Relaxed structures: P42/mnm GeO2(110) on P-4m2 InGaAs2(100) [zincblende (110)]

4 cells of GeO2(110) on 3 of InGaAs2(100), with [001] along [001]; the film is strained by +3.1% and −0.5% in the plane and −0.8% along its normal. The learned potential PET-MAD placed the film on the substrate, for up to three pairs of terminations. DFT then relaxed up to 6 Å on each side of the interface, with the rest of the substrate held and the rest of the film rigid, and the same atoms of each slab alone.

The interface (36 As, 18 Ga, 48 Ge, 18 In and 96 O atoms), relaxed in r2SCAN+rVV10:
216
Lattice="0 5.929 0 -12.3861 0 0 0 0 56" pbc="T T F"
As -10.328 4.101 6.861
As -6.199 4.101 6.861
As -2.07 4.101 6.861
In -8.263 5.509 7.5
In -4.135 5.509 7.5
In -0.006 5.509 7.5
As -8.257 1.605 9.108
As -4.128 1.605 9.108
As 0 1.605 9.108
Ga -10.32 2.978 9.061
Ga -6.192 2.978 9.061
Ga -2.063 2.978 9.061
As -10.321 4.307 11.177
As -6.193 4.307 11.177
As -2.064 4.307 11.177
In -8.256 5.923 11.2
In -4.128 5.923 11.2
In 0.001 5.923 11.2
As -8.257 1.602 13.249
As -4.129 1.602 13.249
As 0 1.602 13.249
Ga -10.322 2.965 13.249
Ga -6.193 2.965 13.249
Ga -2.064 2.965 13.249
In -8.257 0 15.313
In -4.129 0 15.313
In 0 0 15.313
As -10.322 4.327 15.313
As -6.193 4.327 15.313
As -2.064 4.327 15.313
As -8.257 1.602 17.378
As -4.129 1.602 17.378
As 0 1.602 17.378
Ga -10.322 2.965 17.378
Ga -6.193 2.965 17.378
Ga -2.064 2.965 17.378
In -8.257 0 19.442
In -4.129 0 19.442
In 0 0 19.442
As -10.322 4.327 19.442
As -6.193 4.327 19.442
As -2.064 4.327 19.442
As -8.257 1.602 21.506
As -4.129 1.602 21.506
As 0 1.602 21.506
Ga -10.322 2.965 21.506
Ga -6.193 2.965 21.506
Ga -2.064 2.965 21.506
In -8.257 0 23.571
In -4.129 0 23.571
In 0 0 23.571
As -10.322 4.327 23.571
As -6.193 4.327 23.571
As -2.064 4.327 23.571
Ga -6.193 2.931 25.603
Ga -10.345 2.965 25.622
Ga -2.042 2.965 25.622
As -8.264 1.597 25.656
As -4.122 1.597 25.655
As -0.001 1.591 25.661
As -10.389 4.412 27.634
As -1.998 4.412 27.634
In -8.219 5.804 27.637
In -4.168 5.805 27.637
As -6.193 4.187 27.71
In -0.001 0.164 27.859
Ga -10.195 3.044 29.617
Ga -2.192 3.045 29.618
As -8.257 1.53 29.656
As -4.13 1.531 29.656
As 0 1.754 29.96
Ga -6.193 3.045 29.961
O -9.269 0.953 31.258
O -3.112 0.953 31.258
O -9.35 3.811 31.251
O -3.032 3.812 31.253
Ge -6.194 3.848 32.348
O -1.197 5.357 32.349
Ge 0.001 0.952 32.436
Ge -9.288 5.339 32.431
Ge -3.096 5.342 32.431
O -11.188 5.357 32.35
O -7.399 5.387 32.376
O -4.986 5.383 32.378
O -7.414 2.313 32.543
O -4.971 2.317 32.548
O -11.172 2.443 32.563
Ge -9.286 2.394 32.571
Ge -3.098 2.394 32.571
O -1.213 2.442 32.558
Ge -6.191 0.883 32.666
Ge 0 3.905 32.657
O -9.329 0.878 33.702
O -3.061 0.88 33.705
O -9.274 3.902 33.701
O -3.114 3.903 33.7
O -6.189 3.884 34.345
O -12.377 0.9 34.367
O -6.191 0.885 34.448
O -12.383 3.912 34.441
Ge -9.291 0.903 35.598
Ge -3.093 0.905 35.599
Ge -12.385 2.384 35.608
O -10.497 2.396 35.571
O -8.084 2.393 35.575
Ge -6.193 2.414 35.6
O -4.302 2.394 35.574
O -1.887 2.399 35.576
Ge -9.285 3.883 35.603
Ge -3.099 3.885 35.603
Ge -6.192 5.334 35.614
O -10.499 5.358 35.596
O -8.082 5.354 35.601
O -4.302 5.356 35.599
O -1.886 5.359 35.601
Ge 0.001 5.379 35.625
O -6.193 0.913 36.796
O 0.001 0.913 36.796
O -6.193 3.878 36.796
O 0.001 3.878 36.796
O -9.287 0.913 37.48
O -3.094 0.913 37.48
O -9.287 3.878 37.48
O -3.094 3.878 37.48
Ge -12.384 0.912 38.68
Ge -6.191 0.912 38.68
O -11.181 2.401 38.679
Ge -9.288 2.395 38.681
O -7.395 2.391 38.681
O -4.987 2.401 38.679
Ge -3.095 2.395 38.681
O -1.202 2.391 38.681
Ge -12.384 3.876 38.68
Ge -6.191 3.876 38.68
O -11.181 5.366 38.679
Ge -9.288 5.36 38.681
O -7.395 5.355 38.681
O -4.987 5.366 38.679
Ge -3.095 5.36 38.681
O -1.202 5.355 38.681
O -9.289 0.913 39.881
O -3.096 0.913 39.881
O -9.289 3.878 39.881
O -3.096 3.878 39.881
O -12.384 0.913 40.564
O -6.191 0.913 40.564
O -12.384 3.878 40.564
O -6.191 3.878 40.564
Ge -9.288 0.912 41.765
Ge -3.095 0.912 41.765
Ge -12.384 2.395 41.765
O -10.491 2.391 41.766
O -8.084 2.401 41.763
Ge -6.191 2.395 41.765
O -4.298 2.391 41.766
O -1.891 2.401 41.763
Ge -9.288 3.876 41.765
Ge -3.095 3.876 41.765
Ge -12.384 5.36 41.765
O -10.491 5.355 41.766
O -8.084 5.366 41.763
Ge -6.191 5.36 41.765
O -4.298 5.355 41.766
O -1.891 5.366 41.763
O -6.193 0.913 42.965
O 0.001 0.913 42.965
O -6.193 3.878 42.965
O 0.001 3.878 42.965
O -9.287 0.913 43.649
O -3.094 0.913 43.649
O -9.287 3.878 43.649
O -3.094 3.878 43.649
O -11.165 2.395 44.841
Ge -9.289 2.395 44.791
O -7.414 2.395 44.843
O -4.971 2.395 44.841
Ge -3.096 2.395 44.791
O -1.22 2.395 44.843
O -11.165 5.36 44.841
Ge -9.289 5.359 44.791
O -7.414 5.36 44.843
O -4.971 5.36 44.841
Ge -3.096 5.359 44.791
O -1.22 5.36 44.843
Ge -6.193 0.912 44.895
Ge 0.001 0.912 44.895
Ge -6.193 3.876 44.895
Ge 0.001 3.876 44.895
O -9.291 0.913 46.023
O -3.098 0.913 46.023
O -9.291 3.878 46.023
O -3.098 3.878 46.023
O -6.192 0.912 46.748
O 0.001 0.912 46.748
O -6.192 3.877 46.748
O 0.001 3.877 46.748
Ge -9.29 0.913 47.81
Ge -3.097 0.913 47.81
Ge -9.29 3.877 47.81
Ge -3.097 3.877 47.81
O -10.437 2.397 48.097
O -8.141 2.397 48.096
Ge -6.192 2.397 48.123
O -4.244 2.397 48.097
O -1.948 2.397 48.096
Ge 0.001 2.397 48.123
O -10.437 5.361 48.097
O -8.141 5.361 48.096
Ge -6.192 5.361 48.123
O -4.244 5.361 48.097
O -1.948 5.361 48.096
Ge 0.001 5.361 48.123
O -6.193 0.914 49.171
O 0 0.914 49.171
O -6.193 3.879 49.171
O 0 3.879 49.171

The strained slab of P42/mnm GeO2(110) alone (48 Ge and 96 O atoms), relaxed in r2SCAN+rVV10:
144
Lattice="0 5.929 0 -12.3861 0 0 0 0 32" pbc="T T F"
O -9.295 0.927 7.058
O -3.104 0.928 7.056
O -9.296 3.891 7.055
O -3.104 3.89 7.056
Ge -9.292 2.409 8.095
O -7.346 2.41 8.148
O -5.047 2.41 8.139
Ge -3.102 2.409 8.097
O -11.237 5.374 8.15
Ge -9.291 5.373 8.095
O -7.344 5.375 8.145
O -5.047 5.375 8.14
Ge -3.101 5.374 8.094
O -1.155 5.376 8.149
O -11.238 2.412 8.152
O -1.156 2.409 8.153
Ge -6.194 0.928 8.418
Ge -0.002 0.928 8.418
Ge -6.195 3.892 8.419
Ge -0.004 3.893 8.421
O -9.292 0.927 9.477
O -3.09 0.924 9.479
O -9.297 3.889 9.479
O -3.097 3.893 9.478
O -12.384 0.929 10.202
O -6.195 0.928 10.204
O -12.385 3.89 10.204
O -6.195 3.892 10.204
Ge -9.287 0.931 11.326
Ge -3.097 0.925 11.327
Ge -9.288 3.897 11.327
Ge -3.096 3.89 11.326
O -10.509 2.414 11.38
O -8.069 2.416 11.381
Ge -6.193 2.41 11.431
O -4.318 2.408 11.378
O -1.875 2.408 11.389
Ge 0.001 2.409 11.43
O -10.51 5.38 11.383
O -8.067 5.38 11.386
Ge -6.192 5.374 11.431
O -4.318 5.372 11.378
O -1.875 5.373 11.386
Ge 0 5.374 11.428
O -12.384 0.927 12.575
O -6.191 0.927 12.575
O -12.384 3.892 12.575
O -6.191 3.892 12.575
O -9.286 0.927 13.259
O -3.093 0.927 13.259
O -9.286 3.892 13.259
O -3.093 3.892 13.259
Ge -12.383 0.926 14.459
Ge -6.19 0.926 14.459
O -11.179 2.415 14.457
Ge -9.286 2.409 14.46
O -7.393 2.405 14.46
O -4.986 2.415 14.457
Ge -3.093 2.409 14.46
O -1.2 2.405 14.46
Ge -12.383 3.89 14.459
Ge -6.19 3.89 14.459
O -11.179 5.38 14.457
Ge -9.286 5.374 14.46
O -7.393 5.369 14.46
O -4.986 5.38 14.457
Ge -3.093 5.374 14.46
O -1.2 5.369 14.46
O -9.288 0.927 15.66
O -3.095 0.927 15.66
O -9.288 3.892 15.66
O -3.095 3.892 15.66
O -12.383 0.927 16.343
O -6.19 0.927 16.343
O -12.383 3.892 16.343
O -6.19 3.892 16.343
Ge -9.287 0.926 17.544
Ge -3.094 0.926 17.544
Ge -12.383 2.409 17.544
O -10.49 2.405 17.545
O -8.083 2.415 17.542
Ge -6.19 2.409 17.544
O -4.297 2.405 17.545
O -1.89 2.415 17.542
Ge -9.287 3.89 17.544
Ge -3.094 3.89 17.544
Ge -12.383 5.374 17.544
O -10.49 5.369 17.545
O -8.083 5.38 17.542
Ge -6.19 5.374 17.544
O -4.297 5.369 17.545
O -1.89 5.38 17.542
O -12.384 0.927 18.744
O -6.191 0.927 18.744
O -12.384 3.892 18.744
O -6.191 3.892 18.744
O -9.286 0.927 19.428
O -3.093 0.927 19.428
O -9.286 3.892 19.428
O -3.093 3.892 19.428
O -11.163 2.409 20.619
Ge -9.288 2.409 20.57
O -7.412 2.409 20.621
O -4.97 2.409 20.619
Ge -3.095 2.409 20.57
O -1.219 2.409 20.621
O -11.163 5.374 20.619
Ge -9.288 5.373 20.57
O -7.412 5.374 20.621
O -4.97 5.374 20.619
Ge -3.095 5.373 20.57
O -1.219 5.374 20.621
Ge -12.384 0.926 20.674
Ge -6.191 0.926 20.674
Ge -12.384 3.89 20.674
Ge -6.191 3.89 20.674
O -9.289 0.927 21.802
O -3.096 0.927 21.802
O -9.289 3.892 21.802
O -3.096 3.892 21.802
O -12.384 0.926 22.527
O -6.191 0.926 22.527
O -12.384 3.891 22.527
O -6.191 3.891 22.527
Ge -9.288 0.927 23.589
Ge -3.095 0.927 23.589
Ge -9.288 3.891 23.589
Ge -3.095 3.891 23.589
Ge -12.384 2.41 23.902
O -10.436 2.41 23.876
O -8.14 2.411 23.875
Ge -6.191 2.41 23.902
O -4.243 2.41 23.876
O -1.947 2.411 23.875
Ge -12.384 5.375 23.902
O -10.436 5.375 23.876
O -8.14 5.375 23.875
Ge -6.191 5.375 23.902
O -4.243 5.375 23.876
O -1.947 5.375 23.875
O -6.192 0.928 24.95
O 0.001 0.928 24.95
O -6.192 3.893 24.95
O 0.001 3.893 24.95

The interface (36 As, 18 Ga, 48 Ge, 18 In and 96 O atoms), relaxed in r2SCAN+rVV10:
216
Lattice="0 5.929 0 -12.3861 0 0 0 0 56" pbc="T T F"
As -8.261 1.472 6.758
As -4.133 1.472 6.758
As -0.004 1.472 6.758
Ga -10.325 2.571 7.527
Ga -6.197 2.571 7.527
Ga -2.068 2.571 7.527
In -8.256 0.029 8.993
In -4.128 0.029 8.993
In 0.001 0.029 8.993
As -10.323 4.346 9.188
As -6.194 4.346 9.188
As -2.065 4.346 9.188
As -12.384 1.565 11.164
As -8.255 1.565 11.164
As -4.127 1.565 11.164
Ga -10.32 2.944 11.229
Ga -6.191 2.944 11.229
Ga -2.063 2.944 11.229
In -8.257 0 13.265
In -4.129 0 13.265
In 0 0 13.265
As -10.322 4.327 13.265
As -6.193 4.327 13.265
As -2.064 4.327 13.265
As -8.257 1.602 15.329
As -4.129 1.602 15.329
As 0 1.602 15.329
Ga -10.322 2.965 15.329
Ga -6.193 2.965 15.329
Ga -2.064 2.965 15.329
In -8.257 0 17.394
In -4.129 0 17.394
In 0 0 17.394
As -10.322 4.327 17.394
As -6.193 4.327 17.394
As -2.064 4.327 17.394
As -8.257 1.602 19.458
As -4.129 1.602 19.458
As 0 1.602 19.458
Ga -10.322 2.965 19.458
Ga -6.193 2.965 19.458
Ga -2.064 2.965 19.458
In -8.257 0 21.522
In -4.129 0 21.522
In 0 0 21.522
As -10.322 4.327 21.522
As -6.193 4.327 21.522
As -2.064 4.327 21.522
As -8.257 1.602 23.587
As -4.129 1.602 23.587
As 0 1.602 23.587
Ga -10.322 2.965 23.587
Ga -6.193 2.965 23.587
Ga -2.064 2.965 23.587
As -10.4 4.368 25.563
As -6.114 4.368 25.563
In -8.258 5.804 25.56
In -4.069 0.079 25.724
In -0.061 0.078 25.724
As -2.065 4.3 25.766
As -8.257 1.564 27.503
Ga -10.232 3.015 27.576
Ga -6.284 3.017 27.578
As -12.321 1.662 27.847
As -4.197 1.663 27.848
Ga -2.065 2.978 27.942
As -9.575 4.184 29.633
As -6.941 4.181 29.64
In -11.97 5.675 29.644
In -4.546 5.676 29.645
In -8.258 0.709 29.954
As -2.066 4.459 29.968
O -11.3 0.785 31.465
O -5.216 0.786 31.467
O -11.479 3.852 31.518
O -5.034 3.851 31.519
Ge -2.064 3.839 32.546
Ge -8.259 0.848 32.6
Ge -11.365 2.338 32.588
Ge -5.153 2.339 32.588
O -3.241 2.271 32.562
O -0.89 2.271 32.56
O -9.469 2.403 32.652
O -7.049 2.403 32.651
O -9.457 5.214 32.711
O -7.06 5.215 32.711
Ge -11.341 5.277 32.722
Ge -5.175 5.277 32.723
O -3.25 5.382 32.671
O -0.88 5.382 32.669
Ge -2.064 0.864 32.891
Ge -8.258 3.804 32.865
O -11.337 0.867 33.892
O -5.178 0.869 33.894
O -11.403 3.797 33.925
O -5.112 3.795 33.925
O -8.264 0.861 34.543
O -2.064 3.808 34.527
O -2.066 0.869 34.651
O -8.26 3.802 34.652
Ge -11.355 0.856 35.77
Ge -5.164 0.854 35.772
O -10.146 2.326 35.788
Ge -8.256 2.314 35.804
O -6.365 2.33 35.793
O -3.954 2.332 35.803
O -0.185 2.33 35.803
Ge -2.068 2.356 35.807
Ge -11.359 3.806 35.779
Ge -5.158 3.813 35.78
O -10.155 5.298 35.78
Ge -8.261 5.315 35.795
O -6.37 5.301 35.78
O -3.945 5.301 35.79
Ge -2.062 5.279 35.798
O -0.179 5.297 35.786
O -8.259 0.851 36.985
O -2.066 0.851 36.985
O -8.259 3.816 36.985
O -2.066 3.816 36.985
O -11.354 0.851 37.668
O -5.161 0.851 37.668
O -11.354 3.816 37.668
O -5.161 3.816 37.668
Ge -8.258 0.85 38.869
Ge -2.065 0.85 38.869
Ge -11.354 2.333 38.869
O -9.461 2.328 38.87
O -7.054 2.339 38.867
Ge -5.161 2.333 38.869
O -3.268 2.328 38.87
O -0.861 2.339 38.867
Ge -8.258 3.814 38.869
Ge -2.065 3.814 38.869
Ge -11.354 5.298 38.869
O -9.461 5.293 38.87
O -7.054 5.303 38.867
Ge -5.161 5.298 38.869
O -3.268 5.293 38.87
O -0.861 5.303 38.867
O -11.355 0.851 40.069
O -5.162 0.851 40.069
O -11.355 3.816 40.069
O -5.162 3.816 40.069
O -8.257 0.851 40.753
O -2.064 0.851 40.753
O -8.257 3.816 40.753
O -2.064 3.816 40.753
Ge -11.354 0.85 41.954
Ge -5.161 0.85 41.954
O -10.15 2.339 41.952
Ge -8.257 2.333 41.954
O -6.365 2.328 41.955
O -3.957 2.339 41.952
Ge -2.064 2.333 41.954
O -0.171 2.328 41.955
Ge -11.354 3.814 41.954
Ge -5.161 3.814 41.954
O -10.15 5.303 41.952
Ge -8.257 5.298 41.954
O -6.365 5.293 41.955
O -3.957 5.303 41.952
Ge -2.064 5.298 41.954
O -0.171 5.293 41.955
O -8.259 0.851 43.154
O -2.066 0.851 43.154
O -8.259 3.816 43.154
O -2.066 3.816 43.154
O -11.354 0.851 43.838
O -5.161 0.851 43.838
O -11.354 3.816 43.838
O -5.161 3.816 43.838
Ge -11.356 2.333 44.98
O -9.48 2.333 45.031
O -7.038 2.333 45.029
Ge -5.163 2.333 44.98
O -3.287 2.333 45.031
O -0.845 2.333 45.029
Ge -11.356 5.297 44.98
O -9.48 5.298 45.031
O -7.038 5.298 45.029
Ge -5.163 5.297 44.98
O -3.287 5.298 45.031
O -0.845 5.298 45.029
Ge -8.259 0.85 45.084
Ge -2.066 0.85 45.084
Ge -8.259 3.814 45.084
Ge -2.066 3.814 45.084
O -11.357 0.851 46.212
O -5.164 0.851 46.212
O -11.357 3.816 46.212
O -5.164 3.816 46.212
O -8.259 0.85 46.937
O -2.066 0.85 46.937
O -8.259 3.815 46.937
O -2.066 3.815 46.937
Ge -11.356 0.851 47.999
Ge -5.163 0.851 47.999
Ge -11.356 3.815 47.999
Ge -5.163 3.815 47.999
O -10.207 2.335 48.285
Ge -8.259 2.334 48.311
O -6.31 2.334 48.286
O -4.014 2.335 48.285
Ge -2.066 2.334 48.311
O -0.117 2.334 48.286
O -10.207 5.299 48.285
Ge -8.259 5.299 48.311
O -6.31 5.299 48.286
O -4.014 5.299 48.285
Ge -2.066 5.299 48.311
O -0.117 5.299 48.286
O -8.259 0.852 49.36
O -2.066 0.852 49.36
O -8.259 3.817 49.36
O -2.066 3.817 49.36
